Relaxed structures from a DFT study of these cases:
- a 2-atom Co cluster on bare MgO(100)
- a single Co adatom on bare MgO(100)
- a 3-atom Co cluster on bare MgO(100)
- a 4-atom Co cluster on bare MgO(100)
- a 5-atom Co cluster on bare MgO(100)
- a 6-atom Co cluster on bare MgO(100)

They can include metastable forms and reference structures, such as a clean host or a free molecule. Learned potentials proposed many of the starting structures, and made any amorphous part.

A slab (Co6Mg48O48, net moment 12 μB), relaxed in r2SCAN+rVV10 with the first 32 atoms held:
102
Lattice="11.8655 0 0 0 11.8655 0 0 0 22.7" pbc="T T F"
O 1.465 1.476 2
O 4.431 1.476 2
O 7.398 1.476 2
O 10.364 1.476 2
Mg 2.948 2.96 2.04
Mg 5.915 2.96 2.04
Mg 8.881 2.96 2.04
Mg 11.847 2.96 2.04
O 1.465 4.443 2
O 4.431 4.443 2
O 7.398 4.443 2
O 10.364 4.443 2
Mg 2.948 5.926 2.04
Mg 5.915 5.926 2.04
Mg 8.881 5.926 2.04
Mg 11.847 5.926 2.04
O 1.465 7.409 2
O 4.431 7.409 2
O 7.398 7.409 2
O 10.364 7.409 2
Mg 2.948 8.892 2.04
Mg 5.915 8.892 2.04
Mg 8.881 8.892 2.04
Mg 11.847 8.892 2.04
O 1.465 10.376 2
O 4.431 10.376 2
O 7.398 10.376 2
O 10.364 10.376 2
Mg 2.948 11.859 2.04
Mg 5.915 11.859 2.04
Mg 8.881 11.859 2.04
Mg 11.847 11.859 2.04
Mg 1.468 1.486 4.116
Mg 4.438 1.483 4.112
Mg 7.394 1.481 4.114
Mg 10.36 1.482 4.122
O 2.953 2.958 4.112
O 5.915 2.959 4.114
O 8.876 2.955 4.112
O 11.847 2.954 4.114
Mg 1.46 4.444 4.126
Mg 4.435 4.44 4.114
Mg 7.397 4.443 4.119
Mg 10.363 4.445 4.127
O 2.948 5.929 4.123
O 5.91 5.921 4.112
O 8.878 5.924 4.121
O 11.851 5.937 4.144
Mg 1.474 7.389 4.112
Mg 4.437 7.405 4.122
Mg 7.399 7.408 4.127
Mg 10.347 7.391 4.127
O 2.938 8.894 4.136
O 5.91 8.893 4.114
O 8.893 8.897 4.145
O 11.852 8.898 4.134
Mg 1.478 10.388 4.11
Mg 4.44 10.378 4.116
Mg 7.399 10.37 4.126
Mg 10.345 10.384 4.112
O 11.849 11.848 4.137
O 2.948 11.859 4.119
O 5.913 11.863 4.112
O 8.884 11.858 4.123
Mg 11.839 8.88 6.126
Mg 2.986 0.032 6.193
Mg 8.837 0.026 6.21
Mg 11.861 0.072 6.233
O 1.478 1.486 6.229
O 4.438 1.483 6.231
O 7.39 1.483 6.232
O 10.357 1.482 6.232
Mg 2.952 2.961 6.199
Mg 5.916 2.962 6.202
Mg 8.876 2.961 6.202
Mg 11.845 2.962 6.206
O 1.48 4.42 6.21
O 4.438 4.435 6.231
O 7.389 4.434 6.234
O 10.343 4.412 6.211
Mg 2.98 5.882 6.212
Mg 5.915 5.921 6.203
Mg 8.854 5.899 6.236
O 4.437 7.403 6.232
O 7.367 7.389 6.211
O 10.339 7.383 6.228
Mg 3.026 8.906 6.234
Mg 5.916 8.89 6.207
O 4.441 10.389 6.229
O 7.377 10.391 6.211
Mg 5.916 11.863 6.199
Mg 11.825 5.828 6.336
O 1.525 7.399 6.265
Mg 8.784 8.869 6.335
O 1.503 10.415 6.272
O 10.354 10.437 6.269
Co 1.083 7.689 8.17
Co 10.66 9.98 8.164
Co 10.67 7.712 8.306
Co 1.073 9.966 8.278
Co 0.017 6.086 9.295
Co 9.045 8.899 9.316

A slab (Co6Mg48O48, net moment 12 μB), relaxed in r2SCAN+rVV10 with the first 32 atoms held:
102
Lattice="11.8655 0 0 0 11.8655 0 0 0 22.7" pbc="T T F"
O 1.465 1.476 2
O 4.431 1.476 2
O 7.398 1.476 2
O 10.364 1.476 2
Mg 2.948 2.96 2.04
Mg 5.915 2.96 2.04
Mg 8.881 2.96 2.04
Mg 11.847 2.96 2.04
O 1.465 4.443 2
O 4.431 4.443 2
O 7.398 4.443 2
O 10.364 4.443 2
Mg 2.948 5.926 2.04
Mg 5.915 5.926 2.04
Mg 8.881 5.926 2.04
Mg 11.847 5.926 2.04
O 1.465 7.409 2
O 4.431 7.409 2
O 7.398 7.409 2
O 10.364 7.409 2
Mg 2.948 8.892 2.04
Mg 5.915 8.892 2.04
Mg 8.881 8.892 2.04
Mg 11.847 8.892 2.04
O 1.465 10.376 2
O 4.431 10.376 2
O 7.398 10.376 2
O 10.364 10.376 2
Mg 2.948 11.859 2.04
Mg 5.915 11.859 2.04
Mg 8.881 11.859 2.04
Mg 11.847 11.859 2.04
Mg 1.461 1.471 4.113
Mg 4.43 1.473 4.122
Mg 7.404 1.472 4.12
Mg 10.369 1.471 4.115
O 2.953 2.964 4.126
O 8.881 2.959 4.123
O 11.853 2.954 4.111
Mg 1.463 4.442 4.12
Mg 4.428 4.436 4.12
Mg 7.402 4.439 4.129
Mg 10.368 4.437 4.12
O 2.954 5.918 4.127
O 8.87 5.93 4.149
O 11.849 5.928 4.113
Mg 1.459 7.415 4.114
Mg 4.419 7.422 4.115
Mg 7.406 7.413 4.121
Mg 10.367 7.41 4.124
O 2.941 8.9 4.107
O 5.922 8.887 4.125
O 8.878 8.888 4.125
O 11.846 8.896 4.113
Mg 1.462 10.378 4.115
Mg 4.425 10.382 4.113
Mg 7.399 10.378 4.119
Mg 10.37 10.379 4.113
O 2.945 11.86 4.113
O 5.913 11.858 4.112
O 8.887 11.854 4.111
O 11.849 11.857 4.113
O 5.91 2.972 4.15
O 5.916 5.923 4.171
O 7.418 1.445 6.205
O 1.458 1.468 6.229
O 4.419 1.459 6.219
O 10.379 1.461 6.227
Mg 2.898 2.918 6.207
Mg 8.937 2.905 6.23
Mg 11.852 2.956 6.202
O 1.462 4.443 6.224
O 7.434 4.408 6.224
O 10.396 4.423 6.205
Mg 11.858 5.923 6.205
Mg 2.886 5.971 6.223
O 1.452 7.42 6.225
O 4.395 7.447 6.177
O 10.381 7.421 6.221
Mg 2.934 8.906 6.2
Mg 8.922 8.941 6.209
Mg 11.853 8.896 6.204
Mg 5.87 8.954 6.217
O 1.463 10.377 6.23
O 4.421 10.389 6.225
O 7.397 10.379 6.223
O 10.373 10.383 6.229
Mg 5.918 11.847 6.204
Mg 2.944 11.853 6.203
Mg 8.884 11.854 6.202
Mg 11.85 11.856 6.202
Mg 5.935 2.838 6.272
O 4.365 4.429 6.312
Mg 9 5.904 6.275
Mg 5.823 6.019 6.256
O 7.413 7.476 6.302
Co 7.238 4.58 8.105
Co 4.797 4.434 8.198
Co 7.383 7.036 8.189
Co 5.763 6.1 9.546
Co 6.249 3.897 9.943
Co 7.979 5.608 9.931

A slab (Co6Mg48O48, net moment 12 μB), relaxed in r2SCAN+rVV10 with the first 32 atoms held:
102
Lattice="11.8655 0 0 0 11.8655 0 0 0 22.7" pbc="T T F"
O 1.465 1.476 2
O 4.431 1.476 2
O 7.398 1.476 2
O 10.364 1.476 2
Mg 2.948 2.96 2.04
Mg 5.915 2.96 2.04
Mg 8.881 2.96 2.04
Mg 11.847 2.96 2.04
O 1.465 4.443 2
O 4.431 4.443 2
O 7.398 4.443 2
O 10.364 4.443 2
Mg 2.948 5.926 2.04
Mg 5.915 5.926 2.04
Mg 8.881 5.926 2.04
Mg 11.847 5.926 2.04
O 1.465 7.409 2
O 4.431 7.409 2
O 7.398 7.409 2
O 10.364 7.409 2
Mg 2.948 8.892 2.04
Mg 5.915 8.892 2.04
Mg 8.881 8.892 2.04
Mg 11.847 8.892 2.04
O 1.465 10.376 2
O 4.431 10.376 2
O 7.398 10.376 2
O 10.364 10.376 2
Mg 2.948 11.859 2.04
Mg 5.915 11.859 2.04
Mg 8.881 11.859 2.04
Mg 11.847 11.859 2.04
O 5.909 0 4.11
Mg 1.465 1.48 4.122
Mg 4.436 1.483 4.11
Mg 7.395 1.479 4.117
Mg 10.356 1.479 4.12
O 2.952 2.959 4.112
O 5.913 2.962 4.112
O 8.874 2.965 4.11
O 11.849 2.962 4.112
Mg 1.47 4.437 4.113
Mg 4.434 4.441 4.114
Mg 7.391 4.438 4.111
Mg 10.363 4.439 4.119
O 2.955 5.919 4.107
O 5.915 5.923 4.112
O 8.884 5.93 4.123
O 11.839 5.931 4.127
Mg 1.476 7.398 4.117
Mg 4.437 7.404 4.113
Mg 7.395 7.409 4.122
Mg 10.357 7.407 4.122
O 2.943 8.901 4.127
O 5.913 8.891 4.112
Mg 1.467 10.383 4.122
Mg 4.435 10.377 4.119
Mg 7.395 10.383 4.12
Mg 10.361 10.378 4.133
O 2.944 11.856 4.124
O 8.881 11.859 4.124
O 8.893 8.886 4.151
O 11.847 8.892 4.176
O 11.853 11.847 4.151
Mg 3.002 0.04 6.197
Mg 8.833 0.041 6.244
O 1.478 1.495 6.216
O 4.44 1.487 6.227
O 7.384 1.49 6.228
O 10.343 1.511 6.201
Mg 2.951 2.966 6.202
Mg 5.913 2.962 6.202
Mg 8.877 2.962 6.201
Mg 11.844 2.97 6.204
O 1.475 4.43 6.226
O 4.432 4.442 6.231
O 7.387 4.435 6.228
O 10.363 4.438 6.225
Mg 0.025 5.863 6.219
Mg 2.962 5.912 6.198
Mg 5.908 5.923 6.202
Mg 8.834 5.873 6.198
O 1.503 7.371 6.18
O 4.444 7.399 6.226
O 7.38 7.397 6.216
Mg 3.011 8.849 6.219
Mg 5.904 8.896 6.204
O 4.436 10.377 6.224
O 7.363 10.397 6.201
O 10.333 10.406 6.214
Mg 5.913 11.863 6.201
Mg 11.817 0.118 6.277
O 10.344 7.327 6.318
Mg 0.078 8.796 6.274
Mg 8.756 8.923 6.278
O 1.547 10.396 6.318
Co 10.559 10.181 8.102
Co 10.282 7.767 8.195
Co 1.107 10.457 8.195
Co 0.056 8.817 9.4
Co 9.508 9.314 9.786
Co 11.425 11.231 9.787

A slab (Co6Mg48O48, net moment 12 μB), relaxed in PBEsol with the first 32 atoms held:
102
Lattice="11.8655 0 0 0 11.8655 0 0 0 22.7" pbc="T T F"
O 1.465 1.476 2
O 4.431 1.476 2
O 7.398 1.476 2
O 10.364 1.476 2
Mg 2.948 2.96 2.04
Mg 5.915 2.96 2.04
Mg 8.881 2.96 2.04
Mg 11.847 2.96 2.04
O 1.465 4.443 2
O 4.431 4.443 2
O 7.398 4.443 2
O 10.364 4.443 2
Mg 2.948 5.926 2.04
Mg 5.915 5.926 2.04
Mg 8.881 5.926 2.04
Mg 11.847 5.926 2.04
O 1.465 7.409 2
O 4.431 7.409 2
O 7.398 7.409 2
O 10.364 7.409 2
Mg 2.948 8.892 2.04
Mg 5.915 8.892 2.04
Mg 8.881 8.892 2.04
Mg 11.847 8.892 2.04
O 1.465 10.376 2
O 4.431 10.376 2
O 7.398 10.376 2
O 10.364 10.376 2
Mg 2.948 11.859 2.04
Mg 5.915 11.859 2.04
Mg 8.881 11.859 2.04
Mg 11.847 11.859 2.04
Mg 1.466 1.481 4.136
Mg 4.436 1.481 4.127
Mg 7.395 1.479 4.13
Mg 10.361 1.479 4.139
O 2.952 2.96 4.126
O 5.914 2.96 4.126
O 8.877 2.96 4.126
O 11.848 2.96 4.128
Mg 1.466 4.439 4.136
Mg 4.436 4.438 4.127
Mg 7.395 4.44 4.13
Mg 10.361 4.44 4.139
O 2.949 5.926 4.133
O 5.913 5.923 4.127
O 8.879 5.924 4.135
Mg 1.479 7.393 4.123
Mg 4.437 7.407 4.136
Mg 7.398 7.41 4.142
Mg 10.345 7.396 4.128
O 5.911 8.892 4.128
Mg 1.479 10.391 4.124
Mg 4.437 10.378 4.136
Mg 7.398 10.375 4.142
Mg 10.345 10.388 4.128
O 2.949 11.859 4.133
O 5.913 11.862 4.127
O 8.879 11.861 4.135
O 11.85 5.938 4.153
O 2.937 8.893 4.15
O 8.892 8.892 4.157
O 11.851 8.892 4.154
O 11.85 11.847 4.154
Mg 2.987 0.034 6.231
Mg 8.837 0.034 6.25
Mg 2.953 2.96 6.228
Mg 5.915 2.959 6.227
Mg 8.877 2.96 6.231
Mg 11.846 2.96 6.234
Mg 2.986 5.886 6.231
Mg 5.914 5.921 6.23
Mg 8.838 5.886 6.25
O 7.375 7.395 6.249
Mg 5.913 8.893 6.232
Mg 11.854 8.886 6.165
O 7.375 10.389 6.249
Mg 5.914 11.863 6.229
Mg 11.849 0.076 6.29
O 1.478 1.492 6.253
O 4.439 1.484 6.259
O 7.387 1.486 6.259
O 10.353 1.494 6.251
O 1.478 4.427 6.253
O 4.439 4.435 6.259
O 7.387 4.433 6.259
O 10.353 4.426 6.252
Mg 11.848 5.844 6.294
O 1.522 7.373 6.289
O 4.441 7.401 6.26
O 10.328 7.356 6.258
Mg 3.016 8.892 6.273
Mg 8.79 8.891 6.346
O 1.523 10.413 6.291
O 4.441 10.384 6.26
O 10.327 10.43 6.259
Co 1.025 7.71 8.239
Co 10.624 7.724 8.176
Co 1.026 10.073 8.232
Co 10.622 10.059 8.168
Co 9.58 8.895 9.685
Co 0.016 8.897 9.811

A slab (Co6Mg48O48, net moment 12 μB), relaxed in rev-vdW-DF2 with the first 32 atoms held:
102
Lattice="11.8655 0 0 0 11.8655 0 0 0 22.7" pbc="T T F"
O 1.465 1.476 2
O 4.431 1.476 2
O 7.398 1.476 2
O 10.364 1.476 2
Mg 2.948 2.96 2.04
Mg 5.915 2.96 2.04
Mg 8.881 2.96 2.04
Mg 11.847 2.96 2.04
O 1.465 4.443 2
O 4.431 4.443 2
O 7.398 4.443 2
O 10.364 4.443 2
Mg 2.948 5.926 2.04
Mg 5.915 5.926 2.04
Mg 8.881 5.926 2.04
Mg 11.847 5.926 2.04
O 1.465 7.409 2
O 4.431 7.409 2
O 7.398 7.409 2
O 10.364 7.409 2
Mg 2.948 8.892 2.04
Mg 5.915 8.892 2.04
Mg 8.881 8.892 2.04
Mg 11.847 8.892 2.04
O 1.465 10.376 2
O 4.431 10.376 2
O 7.398 10.376 2
O 10.364 10.376 2
Mg 2.948 11.859 2.04
Mg 5.915 11.859 2.04
Mg 8.881 11.859 2.04
Mg 11.847 11.859 2.04
Mg 1.468 1.487 4.148
Mg 4.44 1.485 4.14
Mg 7.399 1.476 4.15
O 2.952 2.961 4.144
O 5.914 2.959 4.144
O 8.877 2.954 4.143
O 11.848 2.955 4.146
Mg 4.431 4.444 4.15
Mg 7.392 4.437 4.142
O 5.909 5.922 4.143
O 8.873 5.919 4.145
Mg 1.469 7.389 4.143
Mg 10.342 7.387 4.141
O 5.91 8.894 4.146
Mg 1.482 10.393 4.126
Mg 4.442 10.379 4.148
Mg 10.344 10.38 4.144
O 2.951 11.862 4.147
O 5.916 11.862 4.144
Mg 10.36 1.48 4.153
Mg 1.46 4.448 4.162
Mg 10.367 4.444 4.161
O 2.943 5.933 4.161
O 11.85 5.938 4.171
Mg 4.435 7.405 4.153
Mg 7.399 7.412 4.161
O 2.935 8.895 4.167
O 8.893 8.895 4.171
O 11.851 8.896 4.158
Mg 7.402 10.37 4.161
O 11.85 11.846 4.167
O 8.888 11.854 4.161
Mg 11.844 8.89 6.156
Mg 2.998 0.043 6.25
Mg 8.857 0.013 6.298
Mg 11.851 0.064 6.293
O 1.478 1.488 6.286
O 4.443 1.488 6.288
O 7.396 1.479 6.296
O 10.36 1.477 6.291
Mg 2.953 2.967 6.265
Mg 5.916 2.961 6.265
Mg 8.877 2.953 6.266
Mg 11.845 2.958 6.27
O 1.48 4.428 6.282
O 4.434 4.441 6.296
O 7.383 4.428 6.285
O 10.348 4.413 6.271
Mg 2.968 5.902 6.298
Mg 5.908 5.923 6.266
Mg 8.829 5.874 6.271
O 4.432 7.405 6.291
O 7.368 7.393 6.271
O 10.312 7.357 6.254
Mg 3.019 8.896 6.292
Mg 5.914 8.89 6.27
O 1.518 10.428 6.318
O 4.443 10.388 6.286
O 7.383 10.391 6.282
Mg 5.922 11.864 6.265
Mg 11.854 5.829 6.425
O 1.489 7.425 6.352
Mg 8.785 8.899 6.425
O 10.379 10.399 6.353
Co 10.502 7.545 8.186
Co 0.925 7.931 8.326
Co 10.889 9.832 8.329
Co 1.261 10.171 8.319
Co 11.812 6.385 9.475
Co 9.344 8.851 9.479

A slab (Co6Mg48O48, net moment 12 μB), relaxed in PBEsol with the first 32 atoms held:
102
Lattice="11.8655 0 0 0 11.8655 0 0 0 22.7" pbc="T T F"
O 1.465 1.476 2
O 4.431 1.476 2
O 7.398 1.476 2
O 10.364 1.476 2
Mg 2.948 2.96 2.04
Mg 5.915 2.96 2.04
Mg 8.881 2.96 2.04
Mg 11.847 2.96 2.04
O 1.465 4.443 2
O 4.431 4.443 2
O 7.398 4.443 2
O 10.364 4.443 2
Mg 2.948 5.926 2.04
Mg 5.915 5.926 2.04
Mg 8.881 5.926 2.04
Mg 11.847 5.926 2.04
O 1.465 7.409 2
O 4.431 7.409 2
O 7.398 7.409 2
O 10.364 7.409 2
Mg 2.948 8.892 2.04
Mg 5.915 8.892 2.04
Mg 8.881 8.892 2.04
Mg 11.847 8.892 2.04
O 1.465 10.376 2
O 4.431 10.376 2
O 7.398 10.376 2
O 10.364 10.376 2
Mg 2.948 11.859 2.04
Mg 5.915 11.859 2.04
Mg 8.881 11.859 2.04
Mg 11.847 11.859 2.04
Mg 1.466 1.48 4.136
Mg 4.435 1.482 4.125
Mg 7.394 1.48 4.13
Mg 10.359 1.479 4.136
O 2.952 2.959 4.125
O 5.913 2.961 4.125
O 8.876 2.964 4.125
O 11.848 2.961 4.126
Mg 1.469 4.438 4.127
Mg 4.434 4.441 4.126
Mg 7.392 4.439 4.126
Mg 10.363 4.441 4.136
O 2.956 5.918 4.118
O 5.915 5.922 4.125
O 8.883 5.93 4.138
O 11.838 5.931 4.14
Mg 1.476 7.398 4.131
Mg 4.436 7.405 4.127
Mg 7.394 7.408 4.137
Mg 10.357 7.405 4.133
O 2.943 8.901 4.14
O 5.913 8.892 4.126
Mg 1.469 10.382 4.133
Mg 4.433 10.377 4.135
Mg 7.395 10.381 4.136
Mg 10.361 10.379 4.144
O 2.945 11.856 4.138
O 5.91 11.864 4.125
O 8.88 11.859 4.137
O 8.893 8.887 4.163
O 11.845 8.895 4.191
O 11.853 11.847 4.163
Mg 2.997 0.039 6.233
O 1.478 1.499 6.245
O 10.347 1.507 6.241
Mg 2.952 2.967 6.225
Mg 5.912 2.962 6.225
Mg 8.877 2.963 6.227
Mg 11.845 2.971 6.228
Mg 2.963 5.912 6.219
Mg 5.907 5.922 6.225
Mg 8.835 5.877 6.233
O 1.507 7.367 6.199
O 7.375 7.396 6.245
Mg 5.903 8.894 6.228
O 7.367 10.393 6.24
O 10.317 10.423 6.243
Mg 5.911 11.862 6.227
Mg 8.83 0.044 6.26
Mg 11.832 0.107 6.298
O 4.44 1.487 6.258
O 7.383 1.491 6.258
O 1.475 4.431 6.256
O 4.433 4.441 6.258
O 7.387 4.434 6.259
O 10.363 4.438 6.259
Mg 0.025 5.87 6.251
O 10.337 7.326 6.341
O 4.444 7.399 6.256
Mg 0.075 8.799 6.3
Mg 3.004 8.849 6.251
Mg 8.767 8.908 6.298
O 1.548 10.402 6.341
O 4.436 10.376 6.259
Co 10.574 10.166 8.101
Co 10.341 7.793 8.222
Co 1.081 10.4 8.222
Co 0.108 8.766 9.349
Co 9.814 9.174 9.905
Co 11.565 10.926 9.906

A slab (Co6Mg48O48, net moment 12 μB), relaxed in rev-vdW-DF2 with the first 32 atoms held:
102
Lattice="11.8655 0 0 0 11.8655 0 0 0 22.7" pbc="T T F"
O 1.465 1.476 2
O 4.431 1.476 2
O 7.398 1.476 2
O 10.364 1.476 2
Mg 2.948 2.96 2.04
Mg 5.915 2.96 2.04
Mg 8.881 2.96 2.04
Mg 11.847 2.96 2.04
O 1.465 4.443 2
O 4.431 4.443 2
O 7.398 4.443 2
O 10.364 4.443 2
Mg 2.948 5.926 2.04
Mg 5.915 5.926 2.04
Mg 8.881 5.926 2.04
Mg 11.847 5.926 2.04
O 1.465 7.409 2
O 4.431 7.409 2
O 7.398 7.409 2
O 10.364 7.409 2
Mg 2.948 8.892 2.04
Mg 5.915 8.892 2.04
Mg 8.881 8.892 2.04
Mg 11.847 8.892 2.04
O 1.465 10.376 2
O 4.431 10.376 2
O 7.398 10.376 2
O 10.364 10.376 2
Mg 2.948 11.859 2.04
Mg 5.915 11.859 2.04
Mg 8.881 11.859 2.04
Mg 11.847 11.859 2.04
Mg 4.435 1.482 4.142
Mg 7.394 1.48 4.146
O 2.952 2.959 4.142
O 5.914 2.961 4.142
O 8.876 2.963 4.143
O 11.848 2.961 4.143
Mg 1.469 4.439 4.144
Mg 4.433 4.441 4.143
Mg 7.392 4.439 4.143
O 2.955 5.919 4.135
O 5.915 5.923 4.142
Mg 1.474 7.4 4.149
Mg 4.435 7.405 4.144
Mg 10.358 7.406 4.148
O 5.913 8.892 4.143
Mg 1.469 10.381 4.148
O 5.911 11.863 4.143
Mg 1.467 1.481 4.152
Mg 10.36 1.479 4.152
Mg 10.363 4.441 4.151
O 8.883 5.929 4.155
O 11.838 5.931 4.156
Mg 7.393 7.407 4.152
O 2.943 8.902 4.156
O 8.893 8.887 4.178
O 11.844 8.896 4.204
Mg 4.433 10.376 4.151
Mg 7.395 10.38 4.152
Mg 10.362 10.378 4.16
O 11.852 11.847 4.178
O 2.945 11.856 4.155
O 8.882 11.858 4.154
O 1.499 7.375 6.229
Mg 2.994 0.036 6.265
Mg 8.834 0.04 6.291
Mg 11.838 0.097 6.323
O 1.478 1.496 6.274
O 4.44 1.486 6.288
O 7.386 1.489 6.288
O 10.35 1.501 6.27
Mg 2.952 2.967 6.263
Mg 5.912 2.962 6.263
Mg 8.878 2.962 6.265
Mg 11.846 2.97 6.266
O 1.474 4.432 6.286
O 4.432 4.442 6.288
O 7.388 4.434 6.288
O 10.363 4.439 6.288
Mg 0.021 5.876 6.285
Mg 2.96 5.914 6.258
Mg 5.907 5.922 6.263
Mg 8.838 5.88 6.265
O 4.442 7.4 6.286
O 7.378 7.396 6.274
Mg 0.063 8.811 6.331
Mg 2.998 8.853 6.285
Mg 5.904 8.894 6.266
Mg 8.777 8.902 6.323
O 4.435 10.376 6.288
O 7.373 10.39 6.27
O 10.326 10.413 6.287
Mg 5.912 11.862 6.265
O 10.337 7.34 6.37
O 1.534 10.402 6.37
Co 10.564 10.176 8.188
Co 10.34 7.778 8.299
Co 1.097 10.4 8.299
Co 0.118 8.755 9.443
Co 9.795 9.163 10
Co 11.577 10.944 10
